Relaxed structures: amorphous In42Sn40Ge18 oxide

A learned potential made each cell by melting and quenching, and DFT then relaxed it at 0 K.

A cell of the glass, with its volume free (Ge6In16O66Sn15), relaxed in r2SCAN+rVV10:
103
Lattice="10.8329 0 0 0 10.8329 0 0 0 10.8329" pbc="T T T"
O 4.141 9.878 0.192
O 1.784 5.283 0.369
O 4.179 7.034 0.43
O 8.363 0.02 0.559
In 2.333 0.477 0.576
Ge 5.188 0.699 0.642
O 1.584 2.476 0.79
O 1.543 8.045 0.786
O 10.082 4.034 0.932
Ge 5.69 5.431 0.989
O 9.231 6.683 0.967
Ge 2.563 6.657 1.09
O 6.35 2.047 1.271
Ge 10.803 2.354 1.607
O 0.536 0.449 1.83
O 7.131 4.506 1.758
In 5.21 8.576 1.755
O 3.86 0.977 1.929
O 6.109 10.439 1.871
In 10.526 7.97 1.954
O 4.526 4.41 2.149
Sn 9.069 5.25 2.329
Sn 7.911 0.264 2.525
O 5.626 6.616 2.473
O 9.251 1.8 2.59
O 2.833 6.42 2.836
O 9.258 9.501 2.867
Sn 6.023 3.17 2.97
O 0.033 5.978 2.967
O 0.407 3.032 3.287
O 3.999 9.09 3.36
O 0.877 8.651 3.496
O 8.299 6.824 3.586
Ge 4.367 5.644 3.683
In 0.321 10.586 3.756
In 3.977 0.262 3.897
O 7.208 1.842 3.911
O 8.604 4.218 3.984
O 4.653 2.239 4.239
O 7.239 10.243 4.283
In 1.072 4.909 4.384
In 2.53 7.989 4.431
O 5.752 4.609 4.5
Sn 8.315 8.597 4.481
Sn 9.626 2.607 4.592
O 3.131 4.505 4.593
O 2.098 10.807 4.915
O 9.851 0.635 5.095
O 4.275 6.828 5.076
In 7.485 5.697 5.234
Sn 6.793 1.048 5.725
O 6.993 7.728 5.71
O 5.058 10.744 5.697
O 0.307 3.501 5.791
O 9.8 8.841 5.771
Sn 4.208 3.344 5.895
O 1.37 6.518 5.937
O 8.359 2.561 6.246
In 5.279 8.69 6.189
O 9.299 5.519 6.399
O 3.137 8.679 6.379
O 2.864 2.155 6.843
O 5.628 2.244 6.941
Sn 2.143 10.402 6.891
Sn 9.754 10.495 7.043
O 7.741 10.652 6.96
O 6.845 5.012 7.125
In 10.283 7.183 7.108
In 3.066 6.565 7.225
O 0.562 0.844 7.275
Sn 1.051 2.773 7.485
O 4.059 4.635 7.461
Sn 8.549 4.062 7.705
O 0.558 9.154 7.674
O 5.465 9.618 8.131
O 5.012 6.941 8.2
O 8.661 8.241 8.333
In 4.716 1.009 8.381
O 10.201 3.237 8.512
O 3.065 10.694 8.541
Sn 5.701 5.036 8.727
O 9.233 0.119 8.984
O 1.724 3.947 9.004
O 0.404 6.656 8.997
O 2.746 7.87 9.025
In 7.386 9.861 9.029
O 7.16 3.361 9.086
O 9.043 5.346 9.285
Sn 4.603 8.441 9.556
Sn 0.954 8.52 9.644
O 6.269 0.693 9.889
Sn 0.034 4.796 9.941
In 8.286 7.183 10.061
O 0.961 10.548 10.082
O 3.967 1.685 10.327
O 4.772 4.474 10.443
O 6.611 5.969 10.372
In 7.883 2.101 10.528
O 6.47 8.543 10.513
Ge 10.036 10.781 10.621
In 2.998 3.558 10.704
O 10.017 1.781 10.817
O 10.042 8.913 10.757

A cell of the glass, with its volume free (Ge7In14O63Sn14), relaxed in r2SCAN+rVV10:
98
Lattice="10.7324 0 0 0 10.7324 0 0 0 10.7324" pbc="T T T"
In 7.762 2.73 0.004
Sn 4.498 2.275 0.108
O 0.591 7.596 0.249
Ge 0.046 4.844 0.371
O 0.486 0.514 0.552
In 5.623 5.345 0.827
O 7.043 9.549 0.759
O 2.685 2.673 0.949
O 10.363 3.151 0.873
Ge 9.556 7.57 0.92
O 4.551 0.406 1.23
O 8.344 1.313 1.42
O 1.404 5.347 1.395
O 9.745 9.285 1.396
O 5.642 3.161 1.481
O 9.617 5.88 1.515
In 2.338 7.241 1.512
O 2.694 9.451 1.49
O 3.84 5.768 2.051
O 5.321 8.087 2.322
Ge 6.91 8.824 2.349
Sn 0.759 10.14 2.264
In 2.453 3.982 2.498
O 8.217 7.584 2.551
O 8.237 3.657 2.677
Ge 3.695 0.082 2.834
Sn 9.626 2.172 2.782
O 6.339 5.517 2.869
O 1.007 8.234 2.891
O 2.081 0.712 3.039
In 6.512 2.397 3.216
Sn 8.353 5.553 3.25
O 0.581 3.128 3.39
O 10.113 0.265 3.515
Sn 4.866 6.657 3.645
O 6.987 10.045 3.591
O 4.703 1.337 3.738
O 3.872 9.533 4.045
O 10.078 5.601 4.219
O 8.167 1.738 4.336
In 10.647 7.484 4.394
O 3.047 3.7 4.455
O 3.122 6.56 4.561
Sn 8.464 10.558 4.907
O 5.906 3.217 5.148
O 5.851 7.645 5.1
O 9.004 8.574 5.226
Sn 1.169 3.321 5.288
O 7.624 5.403 5.264
Sn 4.152 2.271 5.478
Sn 5.02 9.457 5.623
O 2.219 1.655 5.871
O 10.145 2.828 5.97
O 1.007 8.206 5.964
In 7.544 7.307 6.239
O 6.858 9.949 6.299
Sn 7.476 3.743 6.371
O 1.349 5.055 6.351
Sn 2.476 6.868 6.421
O 9.643 0.054 6.595
O 4.532 0.479 6.695
O 3.829 8.382 6.887
O 7.616 1.873 7.091
In 10.086 8.805 7.214
O 3.97 2.959 7.407
O 9.251 6.842 7.416
Sn 9.639 1.84 7.612
In 2.558 0.717 7.704
O 3.833 5.824 7.684
O 8.929 4.083 7.836
O 6.322 4.671 7.781
In 0.062 5.218 7.97
In 6.417 0.435 8.099
Ge 4.637 4.339 8.201
O 1.388 6.984 8.236
O 6.702 7.515 8.196
O 0.796 1.6 8.426
In 4.569 7.502 8.693
O 2.348 9.692 8.874
In 7.97 5.843 9.008
O 10.543 9.257 9.141
O 7.825 9.901 9.066
O 5.238 9.55 9.341
O 9.132 1.68 9.528
Ge 1.294 8.275 9.45
O 3.206 1.151 9.717
O 6.093 1.778 9.714
O 1.086 4.057 9.672
O 9.949 5.668 9.793
Ge 6.882 8.584 9.939
O 4.46 4.203 9.954
O 3.032 7.824 10.239
O 8.371 7.579 10.335
Sn 1.127 2.176 10.378
O 5.729 7.162 10.448
Sn 3.62 9.94 10.499
O 7.359 4.7 10.608
In 9.184 10.58 10.578

A cell of the glass, with its volume free (Ge6In16O64Sn14), relaxed in r2SCAN+rVV10:
100
Lattice="10.7738 0 0 0 10.7738 0 0 0 10.7738" pbc="T T T"
Sn 9.692 9.37 0.013
O 7.571 2.872 0.063
Sn 3.974 4.906 0.066
O 8.006 10.615 0.163
O 3.058 0.298 0.296
O 4.799 3.07 0.422
In 7.478 4.878 0.566
O 0.413 10.581 0.71
O 10.242 5.551 0.851
Sn 2.036 9.454 0.951
O 4.378 6.703 1.208
In 4.571 1.203 1.343
O 9.614 1.861 1.328
O 2.409 5.158 1.446
O 1.495 2.808 1.49
O 7.514 6.72 1.572
In 5.876 8.11 1.741
O 1.644 7.647 1.785
O 9.596 8.665 1.893
O 5.286 10.107 2.185
Sn 0.589 1.206 2.281
Ge 3.07 6.782 2.407
O 6.288 4.663 2.533
In 10.411 6.775 2.547
O 2.077 10.588 2.699
In 8.317 1.469 2.912
O 6.172 1.751 2.934
O 3.839 2.918 3.035
O 8.885 4.984 2.996
Sn 2.086 4.001 3.197
O 3.619 8.308 3.304
Ge 5.509 3.386 3.396
Ge 7.468 6.168 3.371
O 10.056 0.36 3.543
O 7.672 10.259 3.553
O 6.034 7.235 3.675
O 3.23 5.689 3.826
O 1.009 2.474 3.937
O 0.559 5.388 4.001
O 8.817 7.34 3.998
Sn 9.409 9.276 4.01
Sn 5.793 10.504 4.1
O 0.512 8.389 4.169
Sn 2.338 9.638 4.456
O 3.961 0.296 4.738
O 8.519 2.635 4.664
Sn 9.432 4.555 4.888
O 7.478 5.367 5.037
O 5.605 3.451 5.146
In 4.442 7.274 5.111
O 5.706 9.063 5.591
O 1.103 10.707 5.577
In 0.852 6.981 5.72
O 2.71 8.229 5.805
O 6.473 0.761 5.886
In 1.004 2.004 6.021
In 4.435 1.967 6.08
O 9.245 9.385 6.133
O 2.747 3.104 6.232
O 10.679 3.778 6.251
Sn 8.084 1.813 6.522
O 9.727 6.157 6.472
Sn 6.362 4.88 6.627
O 4.617 5.83 6.57
O 9.924 1.249 6.82
O 7.98 3.769 7.091
Ge 5.584 9.942 7.132
O 1.912 6.091 7.205
In 8.609 7.79 7.33
Sn 0.052 10.294 7.359
O 4.629 0.613 7.625
O 6.893 6.664 7.56
O 0.434 8.323 7.619
O 5.189 3.494 7.748
In 3.197 4.571 7.665
O 1.607 0.644 8.018
In 9.814 4.477 7.999
O 4.515 8.878 8.083
O 7.058 9.704 8.155
O 7.639 1.559 8.524
Sn 1.727 7.304 8.843
In 5.418 7.168 8.968
In 3.233 10.645 9.001
O 0.409 5.695 9.206
O 9.847 10.63 9.181
O 3.485 6.33 9.338
O 10.369 2.968 9.423
In 5.99 2.631 9.459
O 2.676 3.873 9.614
O 8.616 5.338 9.556
O 8.759 7.923 9.569
O 2.563 8.844 9.87
Ge 6.671 10.105 9.872
O 5.805 5.277 10.034
O 5.501 0.609 10.137
Sn 9.036 1.637 10.073
Ge 9.836 6.514 10.156
O 0.305 7.883 10.408
O 6.039 8.578 10.476
In 0.867 4.026 10.712

A cell of the glass, with its volume free (Ge7In14O63Sn14), relaxed in r2SCAN+rVV10:
98
Lattice="10.642 0 0 0 10.642 0 0 0 10.642" pbc="T T T"
Ge 4.2 5.694 0.116
O 8.115 2.029 0.199
In 1.233 7.745 0.182
In 8.056 7.97 0.285
O 2.709 0.897 0.479
O 5.314 6.996 0.674
Ge 0.817 0.666 0.88
O 4.366 9.628 0.898
O 5.723 1.061 0.963
Sn 7.97 4.409 1.001
Sn 0.418 4.206 1.161
Sn 7.662 0.343 1.315
O 1.067 9.588 1.275
O 0.854 6.06 1.402
O 0.982 2.337 1.624
O 8.101 6.315 1.575
Ge 4.15 0.646 1.682
O 6.285 3.638 1.698
O 3.647 5.255 1.811
Ge 4.436 8.116 1.754
O 2.747 7.758 1.915
O 9.884 0.452 2.004
O 7.491 9.066 2.027
O 9.351 3.699 2.338
O 3.733 2.482 2.478
Sn 4.858 4.195 2.975
O 10.439 7.784 3.127
O 7.388 0.994 3.161
O 1.259 4.328 3.324
In 1.913 6.424 3.262
O 5.224 8.121 3.311
Sn 0.49 9.594 3.257
O 4.593 0.161 3.369
O 1.901 0.412 3.402
In 8.459 7.26 3.38
In 9.219 1.808 3.543
Sn 1.963 2.425 3.459
O 6.148 5.584 3.765
In 6.42 9.879 3.932
O 2.084 8.589 4.403
O 0.263 2.334 4.649
O 3.51 5.537 4.629
O 8.738 5.661 4.697
O 9.947 10.484 4.704
O 5.367 3.294 4.812
O 7.893 8.665 4.794
In 10.384 4.48 4.936
In 3.368 10.359 4.997
In 4.908 7.063 5.087
O 8.433 3.096 5.183
O 2.822 2.137 5.302
Sn 7.071 4.687 5.292
O 0.982 6.292 5.271
O 5.13 9.154 5.692
O 7.347 0.402 5.784
Ge 8.84 9.742 5.98
Ge 4.362 2.602 6.108
Sn 1.377 8.144 6.252
O 6.291 6.203 6.407
O 4.764 0.944 6.513
In 0.83 1.382 6.52
In 2.319 5.239 6.533
O 10.11 8.486 6.542
O 1.935 10.115 6.532
O 0.696 3.766 6.793
Sn 7.902 2.107 6.851
O 3.148 7.252 6.934
O 6.578 3.654 7.076
O 9.55 0.568 7.17
O 3.697 3.8 7.299
Sn 6.086 10.093 7.294
O 7.859 9.129 7.421
O 8.733 5.407 7.607
O 0.72 6.222 8.002
In 9.314 7.432 8.144
O 2.038 1.52 8.176
O 9.206 2.759 8.3
Sn 6.733 5.568 8.292
O 7.02 1.077 8.392
Sn 10.351 4.482 8.503
O 4.722 9.19 8.528
Ge 3.676 7.628 8.665
O 4.86 6.218 8.832
Sn 2.954 2.999 9.11
O 2.246 8.744 9.074
In 3.131 10.601 9.141
O 4.431 1.638 9.15
O 7.455 7.189 9.155
Sn 9.006 0.926 9.271
O 1.301 3.881 9.798
O 0.214 0.786 9.904
O 6.92 4.371 9.869
O 2.842 6.563 9.985
O 9.981 7.918 10.041
In 6 2.526 10.165
O 4.269 3.998 10.23
O 8.13 10.045 10.249
O 9.614 4.607 10.433

A cell of the glass, with its volume free (Ge6In16O66Sn15), relaxed in r2SCAN+rVV10:
103
Lattice="10.9641 0 0 0 10.9641 0 0 0 10.9641" pbc="T T T"
Sn 4.424 8.154 0.031
Ge 6.597 5.325 0.099
O 8.193 0.868 0.283
O 2.806 6.849 0.429
O 9.892 3.332 0.692
Sn 6.539 1.986 0.796
O 4.583 2.366 0.769
O 9.194 8.692 0.754
O 1.872 4.091 0.866
O 0.118 6.1 0.856
In 7.425 9.775 1.085
Sn 1.949 10.343 1.067
O 0.084 0.108 1.582
Sn 2.784 2.459 1.642
In 9.221 6.808 1.607
O 5.775 8.321 1.573
In 9.616 1.563 1.832
O 6.226 5.277 1.827
O 3.305 8.864 1.777
Sn 0.156 4.336 1.954
O 0.803 8.821 1.988
O 6.09 0.312 2.15
O 2.899 0.522 2.434
O 7.689 2.387 2.487
In 1.995 7.128 2.542
O 8.719 10.509 2.636
Ge 10.368 9.734 2.723
O 9.321 5.091 2.92
In 4.475 10.089 2.929
Sn 5.602 6.872 3.035
O 7.594 7.308 3.049
O 0.151 2.606 3.061
O 3.766 6.111 3.215
O 9.973 8.021 3.434
O 2.952 3.133 3.459
In 7.414 4.308 3.462
O 0.946 5.476 3.459
Sn 6.512 1.334 4.025
O 5.703 3.126 3.978
O 4.977 8.398 4.22
Ge 8.528 7.883 4.421
O 10.621 10.42 4.403
O 2.122 8.241 4.517
O 6.129 5.657 4.611
O 5.091 0.082 4.657
In 4.106 4.528 4.676
In 1.471 2.403 4.772
In 10.409 5.158 4.908
O 8.066 1.124 5.208
O 7.693 9.181 5.192
Ge 3.669 7.945 5.334
O 2.156 0.54 5.401
O 8.375 4.092 5.356
O 8.915 6.658 5.627
In 1.109 9.639 5.755
Sn 9.056 10.416 5.928
O 0.012 3.383 6.007
O 2.675 3.78 5.972
O 3.796 6.407 6.103
Sn 3.898 0.336 6.291
O 4.981 1.966 6.372
In 7.271 5.565 6.514
O 10.27 8.761 6.52
O 3.632 9.29 6.473
In 9.055 2.608 6.613
O 0.536 5.9 6.599
O 10.186 0.808 6.758
O 5.595 4.602 7.285
O 6.226 7.275 7.426
Sn 1.442 4.152 7.522
Sn 10.135 6.941 7.607
Ge 5.535 2.904 7.731
O 7.597 10.468 7.695
O 1.394 10.048 7.826
O 7.213 2.37 7.864
O 8.854 5.31 7.96
O 1.76 2.258 8.109
In 4.433 6.247 8.125
O 3.787 0.083 8.311
Sn 7.072 8.684 8.459
In 0.33 0.958 8.572
O 2.703 5.305 8.711
O 9.489 2.372 8.809
O 8.87 8.011 8.783
Ge 2.719 9.645 8.947
O 4.396 2.946 9.022
O 3.688 8.141 9.037
Sn 8.052 0.925 9.161
O 0.304 4.547 9.239
O 0.429 7.273 9.196
O 9.792 10.785 9.435
In 9.273 4.236 9.824
O 6.088 0.964 10.009
Sn 4.04 1.253 9.97
In 10.388 8.911 10.047
O 5.402 6.308 10.209
O 6.34 9.086 10.222
Sn 1.502 5.804 10.283
O 1.396 9.616 10.256
O 6.983 3.646 10.614
O 3.763 10.191 10.627
O 2.217 1.322 10.945
O 8.254 5.916 10.894

A cell of the glass, with its volume free (Ge7In14O63Sn14), relaxed in r2SCAN+rVV10:
98
Lattice="10.8866 0 0 0 10.8866 0 0 0 10.8866" pbc="T T T"
O 7.973 4.379 0.063
Sn 4.402 6.041 0.06
O 9.274 1.841 0.236
O 8.656 9.824 0.249
In 7.305 8.225 0.278
O 2.425 5.726 0.516
O 1.476 10.725 0.592
O 9.083 6.914 0.686
O 6.131 6.592 0.948
In 10.506 9.566 0.917
Sn 4.259 9.559 1.058
In 7.734 0.574 1.204
O 4.607 4.407 1.254
O 6.168 9.869 1.3
In 10.694 2.548 1.513
O 0.748 7.885 1.451
In 6.623 4.582 1.6
Sn 10.697 6.106 1.623
O 3.733 0.406 1.959
In 2.718 3.93 2.075
O 0.605 4.342 2.076
Ge 1.865 0.387 2.324
O 6.917 2.367 2.302
O 3.997 7.998 2.365
O 10.768 0.252 2.468
O 1.64 2.094 2.502
O 8.384 10.575 3.049
In 5.179 1.302 3.233
O 2.095 9.901 3.347
O 9.941 6.019 3.418
O 9.397 2.284 3.509
O 3.98 2.945 3.545
O 7.34 4.661 3.537
O 2.641 5.59 3.54
Ge 3.708 6.998 3.71
O 7.486 7.683 3.886
Ge 9.692 0.534 3.98
Ge 7.766 2.956 4.003
O 5.04 6.066 4.428
O 5.339 10.274 4.366
O 10.64 8.494 4.59
In 7.36 9.574 4.582
O 6.553 1.843 4.717
Ge 10.379 6.802 4.886
In 3.577 4.294 5.023
Sn 7.062 6.134 4.985
O 2.954 7.959 5.092
Sn 1.375 9.536 5.14
O 0.131 0.244 5.251
O 8.547 0.326 5.485
O 8.134 3.608 5.702
O 2.162 2.702 5.807
O 0.742 6.012 5.896
O 8.968 6.251 5.858
O 2.912 10.56 6.043
Sn 4.628 9.508 6.087
O 4.953 3.268 6.382
O 6.493 8.74 6.394
In 3.746 1.546 6.48
O 10.432 2.458 6.539
In 6.888 2.213 6.739
In 9.868 4.535 6.78
O 3.443 5.334 6.793
O 6.358 5.906 6.881
Sn 2.378 6.97 6.971
Sn 9.776 0.571 7.101
O 1.141 8.616 7.061
O 5.366 0.4 7.174
Ge 1.189 2.485 7.304
O 4.119 8.134 7.461
O 9.435 9.561 7.573
O 0.857 4.062 8.026
Sn 4.98 4.596 7.976
Sn 6.183 7.641 8.089
O 8.235 1.356 8.159
Ge 10.585 8.442 8.2
O 0.589 0.939 8.31
O 2.79 2.034 8.277
O 10.206 6.76 8.305
O 6.354 3.232 8.548
O 8.979 4.202 8.613
O 2.03 6.496 8.873
In 5.684 0.194 9.245
O 5.262 6.21 9.156
O 7.766 7.236 9.264
O 3.717 4.294 9.548
O 6.123 9.123 9.458
Sn 8.005 2.75 9.718
Sn 1.735 4.591 9.737
O 0.38 9.033 9.731
Sn 9.055 5.841 9.791
Sn 2.069 0.986 9.857
O 3.781 10.851 10.137
O 6.645 1.443 10.52
In 1.779 7.706 10.517
O 10.874 5.317 10.569
O 1.492 2.73 10.717
O 3.781 8.087 10.683
